Hexagonal Ta3GaC2 from first principles

This crystal was derived from V3GaC2 (P63/mmc; itself a constructed crystal) by replacing V by Ta.

Method
Structure relaxed by r2SCAN in a DFT program. Relaxed separately: the hybrid HSE06, PBEsol and the machine-learned potential PET-OMAD-S.

Computing times, on virtual CPUs of a shared AMD EPYC server
Method | k-points | One run
r2SCAN | 13×13×2 | 50 s on 1 CPU
PBEsol | 13×13×2 | 30 s on 1 CPU
r2SCAN+SOC | 13×13×2 | 69 s on 2 CPUs
HSE06 | 12×12×2 | 39 s on 8 CPUs
PET-OMAD-S | n/a | under 1 s on 1 CPU
One run is the wall time to compute the 12-atom cell from scratch, at fixed geometry with those k-points, plus any analysis of its bands, orbitals and charges, which differs between methods.

The formation energy's elemental references include diamond-cubic C. HSE06 tends to make a metal's bands too wide and its moments too large, so a GGA is often nearer to measurement. The density of states is a broadened average over interpolated bands, and can be 20% or more from the value at the Fermi level itself.

Structure
The crystal is hexagonal (P63/mmc). Its primitive cell in POSCAR format:
Ta3GaC2
1.0
3.0956 0 0
-1.5478 2.6809 0
0 0 18.9605
C Ta Ga
4 6 2
Direct
0.3333 0.6667 0.5689
0.6667 0.3333 0.4311
0.6667 0.3333 0.0689
0.3333 0.6667 0.9311
0 0 0
0 0 0.5
0.3333 0.6667 0.1354
0.6667 0.3333 0.8646
0.6667 0.3333 0.6354
0.3333 0.6667 0.3646
0 0 0.25
0 0 0.75

Properties
Property | r2SCAN | HSE06 | PBEsol | PET-OMAD-S
Formation energy (eV/atom) | −0.674 | −0.712 | −0.647 | −0.623
Volume per atom (Å³) | 13.11 | 13.06 | 12.93 | 12.98
Bulk modulus (GPa) | n/a | n/a | 244 | 213
Density of states within 0.4 eV of E_F (states/eV per atom) | 0.20 | 0.14 | 0.22 | n/a
Shear modulus (GPa) | n/a | n/a | 159 | 112
Debye temperature from elasticity (K) | n/a | n/a | 480 | 405
Highest phonon at Γ (cm⁻¹) | n/a | n/a | 705 | 654

It has no band gap in r2SCAN, and the states at the Fermi level are mainly Ta d. It has none in HSE06 either.

Stability
At 0 K, PBEsol finds no imaginary vibration at the zone centre.